Relaxed structures from a DFT study of Al(acac)Cl adsorbed on Al/Sc-terminated Al3Sc(111)

They can include metastable forms and reference structures, such as a clean host or a free molecule. Learned potentials proposed many of the starting structures, and made any amorphous part.

A slab (Al49C5ClH7O2Sc16), relaxed in rev-vdW-DF2 with the first 32 atoms held:
80
Lattice="11.5808 0 0 -5.7904 10.0292 0 0 0 25" pbc="T T F"
Sc 0 0 6
Al 2.895 0 6
Sc 5.79 0 6
Al 8.686 0 6
Al -1.448 2.507 6
Al 1.448 2.507 6
Al 4.343 2.507 6
Al 7.238 2.507 6
Sc -2.895 5.015 6
Al 0 5.015 6
Sc 2.895 5.015 6
Al 5.79 5.015 6
Al -4.343 7.522 6
Al -1.448 7.522 6
Al 1.448 7.522 6
Al 4.343 7.522 6
Al 1.448 0.836 8.364
Al 4.343 0.836 8.364
Al 7.238 0.836 8.364
Al 10.133 0.836 8.364
Sc 0 3.343 8.364
Al 2.895 3.343 8.364
Sc 5.79 3.343 8.364
Al 8.686 3.343 8.364
Al -1.448 5.85 8.364
Al 1.448 5.85 8.364
Al 4.343 5.85 8.364
Al 7.238 5.85 8.364
Sc -2.895 8.358 8.364
Al 0 8.358 8.364
Sc 2.895 8.358 8.364
Al 5.79 8.358 8.364
Sc 2.914 1.687 10.716
Sc 8.687 1.665 10.686
Al 1.43 4.172 10.732
Al 4.357 4.193 10.729
Al 7.201 4.161 10.75
Sc 5.776 6.686 10.697
Al 0.015 1.704 10.805
Al 5.804 1.681 10.793
Al -1.427 4.161 10.758
Al -2.906 6.726 10.771
Sc -0.009 6.682 10.762
Al 2.889 6.74 10.773
Al -4.311 9.193 10.809
Al -1.444 9.19 10.758
Al 1.455 9.191 10.793
Al 4.318 9.184 10.783
Sc 2.887 5.001 13.037
Sc 8.675 5.009 13.036
Al 4.354 2.538 13.115
Sc 0.02 0.012 13.151
Al 7.259 2.53 13.199
Al 10.089 2.535 13.174
Al 5.772 4.983 13.213
Al -1.523 7.522 13.248
Al 1.502 7.509 13.229
Al 7.223 7.477 13.185
Sc -0.008 10.027 13.234
Al 2.902 9.996 13.207
Al 1.452 2.556 13.283
Al -0.006 4.955 13.289
Al 4.324 7.506 13.284
Al -2.877 9.986 13.269
O 1.57 0.91 14.115
Al 4.966 1.801 15.555
Cl 0.155 9.875 15.935
H 1.65 1.577 16.32
O 6.068 3.133 16.273
H 6.058 5.85 16.663
C 3.572 2.348 16.873
C 5.396 3.886 17.079
C 2.237 1.806 17.224
C 4.067 3.498 17.444
C 6.035 5.154 17.522
H 2.364 0.829 17.727
H 7.08 4.974 17.811
H 1.655 2.466 17.888
H 3.508 4.12 18.153
H 5.485 5.628 18.343

A slab (Al49C5ClH7O2Sc16), relaxed in rev-vdW-DF2 with the first 32 atoms held:
80
Lattice="11.5808 0 0 -5.7904 10.0292 0 0 0 25" pbc="T T F"
Sc 0 0 6
Al 2.895 0 6
Sc 5.79 0 6
Al 8.686 0 6
Al -1.448 2.507 6
Al 1.448 2.507 6
Al 4.343 2.507 6
Al 7.238 2.507 6
Sc -2.895 5.015 6
Al 0 5.015 6
Sc 2.895 5.015 6
Al 5.79 5.015 6
Al -4.343 7.522 6
Al -1.448 7.522 6
Al 1.448 7.522 6
Al 4.343 7.522 6
Al 1.448 0.836 8.364
Al 4.343 0.836 8.364
Al 7.238 0.836 8.364
Al 10.133 0.836 8.364
Sc 0 3.343 8.364
Al 2.895 3.343 8.364
Sc 5.79 3.343 8.364
Al 8.686 3.343 8.364
Al -1.448 5.85 8.364
Al 1.448 5.85 8.364
Al 4.343 5.85 8.364
Al 7.238 5.85 8.364
Sc -2.895 8.358 8.364
Al 0 8.358 8.364
Sc 2.895 8.358 8.364
Al 5.79 8.358 8.364
Al -0.018 1.692 10.736
Al 5.801 1.677 10.714
Sc 8.684 1.67 10.736
Al -1.436 4.167 10.749
Sc -0.015 6.697 10.691
Sc 5.795 6.704 10.711
Al -4.323 9.184 10.746
Al -1.486 9.181 10.745
Al 1.482 9.168 10.741
Al 4.299 9.17 10.737
Sc 2.885 1.681 10.781
Al 1.43 4.179 10.845
Al 7.221 4.159 10.759
Al -2.897 6.729 10.761
Al 2.883 6.668 10.795
Al 4.349 4.17 10.859
Sc 0.005 10.014 13.011
Sc 5.758 10.008 13.013
Sc -2.885 5.021 13.053
Al -0.092 5.032 13.1
Al 5.874 5.089 13.106
Al 1.442 7.593 13.13
Al 4.295 7.607 13.135
Al 4.427 2.426 13.177
Al -1.437 2.508 13.243
Al 7.216 2.489 13.224
Al -4.317 7.549 13.241
Al -2.907 9.963 13.173
Al 1.321 2.442 13.288
Al -1.462 7.533 13.264
Al 2.873 10.009 13.253
Sc 2.849 5.03 13.371
O 3.704 3.31 14.722
C 2.287 3.034 15.12
Al 4.893 4.597 15.418
O 3.517 5.776 15.537
C 1.668 4.276 15.653
H 2.715 0.993 15.756
C 2.239 5.49 15.918
H 0.622 4.155 15.95
H 1.682 7.56 16.077
C 2.27 1.917 16.157
H 1.232 1.694 16.447
C 1.534 6.609 16.613
H 0.458 6.412 16.712
H 2.832 2.22 17.059
Cl 5.71 4.05 17.299
H 1.968 6.731 17.619

A slab (Al49C5ClH7O2Sc16), relaxed in rev-vdW-DF2 with the first 32 atoms held:
80
Lattice="11.5808 0 0 -5.7904 10.0292 0 0 0 25" pbc="T T F"
Sc 0 0 6
Al 2.895 0 6
Sc 5.79 0 6
Al 8.686 0 6
Al -1.448 2.507 6
Al 1.448 2.507 6
Al 4.343 2.507 6
Al 7.238 2.507 6
Sc -2.895 5.015 6
Al 0 5.015 6
Sc 2.895 5.015 6
Al 5.79 5.015 6
Al -4.343 7.522 6
Al -1.448 7.522 6
Al 1.448 7.522 6
Al 4.343 7.522 6
Al 1.448 0.836 8.364
Al 4.343 0.836 8.364
Al 7.238 0.836 8.364
Al 10.133 0.836 8.364
Sc 0 3.343 8.364
Al 2.895 3.343 8.364
Sc 5.79 3.343 8.364
Al 8.686 3.343 8.364
Al -1.448 5.85 8.364
Al 1.448 5.85 8.364
Al 4.343 5.85 8.364
Al 7.238 5.85 8.364
Sc -2.895 8.358 8.364
Al 0 8.358 8.364
Sc 2.895 8.358 8.364
Al 5.79 8.358 8.364
Al -0.008 1.688 10.731
Sc 8.69 1.668 10.717
Sc -0.002 6.69 10.686
Sc 5.793 6.7 10.703
Al -4.338 9.194 10.73
Sc 2.895 1.698 10.789
Al 5.808 1.665 10.757
Al -1.427 4.165 10.754
Al 1.422 4.173 10.787
Al 4.35 4.192 10.774
Al 7.193 4.156 10.77
Al -2.898 6.726 10.761
Al 2.889 6.699 10.788
Al -1.459 9.188 10.787
Al 1.463 9.178 10.784
Al 4.3 9.169 10.77
Sc 0.02 0.013 13.043
Sc 8.671 5.007 13.04
Al -2.885 9.919 13.099
Al -1.424 2.522 13.218
Al 7.257 2.511 13.199
Al 4.499 2.555 13.25
Al -0.066 5.024 13.158
Sc 2.859 4.979 13.172
Al 5.795 5.017 13.158
Al -4.335 7.533 13.237
Al -1.462 7.458 13.219
Al 1.482 7.518 13.187
Al 4.346 7.549 13.239
Sc 0.026 9.986 13.191
Al 2.944 9.984 13.221
Al 1.404 2.56 13.277
O 3.831 2.526 15.071
C 2.565 3.259 15.111
H 3.532 5.286 15.231
Al 3.871 0.714 15.36
C 1.47 2.514 15.797
C 2.814 4.606 15.768
H 0.531 3.07 15.867
H 1.875 5.149 15.941
Cl 5.878 0.112 15.988
C 1.515 1.315 16.466
O 2.605 0.539 16.569
H 5.843 9.793 16.645
H 3.318 4.446 16.737
H -0.572 1.396 17.038
C 0.298 0.732 17.116
H 0.504 0.523 18.177

A slab (Al49C5ClH7O2Sc16), relaxed in rev-vdW-DF2 with the first 32 atoms held:
80
Lattice="11.5808 0 0 -5.7904 10.0292 0 0 0 25" pbc="T T F"
Sc 0 0 6
Al 2.895 0 6
Sc 5.79 0 6
Al 8.686 0 6
Al -1.448 2.507 6
Al 1.448 2.507 6
Al 4.343 2.507 6
Al 7.238 2.507 6
Sc -2.895 5.015 6
Al 0 5.015 6
Sc 2.895 5.015 6
Al 5.79 5.015 6
Al -4.343 7.522 6
Al -1.448 7.522 6
Al 1.448 7.522 6
Al 4.343 7.522 6
Al 1.448 0.836 8.364
Al 4.343 0.836 8.364
Al 7.238 0.836 8.364
Al 10.133 0.836 8.364
Sc 0 3.343 8.364
Al 2.895 3.343 8.364
Sc 5.79 3.343 8.364
Al 8.686 3.343 8.364
Al -1.448 5.85 8.364
Al 1.448 5.85 8.364
Al 4.343 5.85 8.364
Al 7.238 5.85 8.364
Sc -2.895 8.358 8.364
Al 0 8.358 8.364
Sc 2.895 8.358 8.364
Al 5.79 8.358 8.364
Sc 2.904 1.654 10.703
Sc 8.67 1.67 10.741
Al -1.468 4.169 10.714
Sc 5.806 6.689 10.688
Al 1.46 9.199 10.739
Al 4.33 9.193 10.749
Al -0.014 1.695 10.761
Al 5.781 1.727 10.763
Al 1.416 4.162 10.837
Al 4.323 4.195 10.782
Al 7.179 4.158 10.753
Al -2.891 6.724 10.759
Sc 0.018 6.684 10.794
Al 2.897 6.716 10.805
Al -4.307 9.171 10.76
Al -1.467 9.177 10.76
Sc 5.787 0.028 13.036
Sc 8.64 5.013 13.026
Sc 0.007 0.006 13.061
Al 1.546 2.377 13.107
Al 4.413 7.606 13.071
Al -1.456 2.548 13.224
Al 4.387 2.541 13.201
Al -0.152 4.991 13.181
Al 5.794 4.989 13.156
Al -1.491 7.545 13.21
Al -2.888 9.973 13.229
Al 7.206 2.527 13.269
Sc 2.84 5.106 13.254
Al -4.336 7.54 13.266
Al 1.489 7.637 13.288
Al 2.881 10.014 13.258
O 1.008 5.044 14.72
C 1.672 6.332 15.093
Al 1.292 3.353 15.487
C 3.045 6.017 15.591
H 3.716 6.878 15.66
H -0.188 7.272 15.775
C 0.828 7.054 16.139
C 3.474 4.87 16.234
O 2.729 3.791 16.435
H 5.369 3.883 16.403
H 1.307 8.007 16.409
H 5.458 5.663 16.601
Cl -0.254 2.701 16.808
C 4.855 4.77 16.808
H 0.755 6.432 17.05
H 4.775 4.627 17.897

A slab (Al49C5ClH7O2Sc16), relaxed in rev-vdW-DF2 with the first 32 atoms held:
80
Lattice="11.5808 0 0 -5.7904 10.0292 0 0 0 25" pbc="T T F"
Sc 0 0 6
Al 2.895 0 6
Sc 5.79 0 6
Al 8.686 0 6
Al -1.448 2.507 6
Al 1.448 2.507 6
Al 4.343 2.507 6
Al 7.238 2.507 6
Sc -2.895 5.015 6
Al 0 5.015 6
Sc 2.895 5.015 6
Al 5.79 5.015 6
Al -4.343 7.522 6
Al -1.448 7.522 6
Al 1.448 7.522 6
Al 4.343 7.522 6
Al 1.448 0.836 8.364
Al 4.343 0.836 8.364
Al 7.238 0.836 8.364
Al 10.133 0.836 8.364
Sc 0 3.343 8.364
Al 2.895 3.343 8.364
Sc 5.79 3.343 8.364
Al 8.686 3.343 8.364
Al -1.448 5.85 8.364
Al 1.448 5.85 8.364
Al 4.343 5.85 8.364
Al 7.238 5.85 8.364
Sc -2.895 8.358 8.364
Al 0 8.358 8.364
Sc 2.895 8.358 8.364
Al 5.79 8.358 8.364
Sc 2.898 1.687 10.707
Sc 8.68 1.675 10.71
Al -2.873 6.684 10.741
Sc 0.007 6.686 10.7
Sc 5.782 6.688 10.687
Al -0.005 1.684 10.826
Al 5.792 1.716 10.765
Al -1.433 4.167 10.807
Al 1.408 4.16 10.777
Al 4.363 4.169 10.753
Al 7.23 4.174 10.781
Al 2.893 6.727 10.766
Al -4.333 9.212 10.789
Al -1.479 9.182 10.762
Al 1.479 9.183 10.764
Al 4.323 9.193 10.808
Sc 5.798 0.009 13.048
Al -4.32 7.543 12.985
Sc 2.89 5.015 13.054
Al 5.765 4.991 13.136
Al 2.939 0.009 13.213
Al 1.444 2.536 13.241
Al 4.362 2.531 13.248
Al -1.445 2.553 13.248
Al -0.004 5.003 13.234
Sc -2.917 5.054 13.204
Al 1.461 7.544 13.231
Al 4.3 7.503 13.211
Al -1.445 7.552 13.165
Al 2.869 10.007 13.223
Al 7.228 2.517 13.253
Sc -5.778 10.015 13.287
Al 6.862 8.058 15.445
H 5.336 4.076 16.092
C 8.356 5.545 16.082
H -0.498 7.521 16.132
Cl 5.857 9.903 16.068
H 8.91 4.609 16.18
C 6.95 5.487 16.243
O 6.193 6.556 16.225
C -2.501 6.753 16.246
O -3.084 7.923 16.235
H 6.916 3.344 16.527
H -0.593 5.768 16.504
C 6.27 4.221 16.657
C -1.065 6.744 16.667
H 5.996 4.315 17.723
H -1.022 6.991 17.742
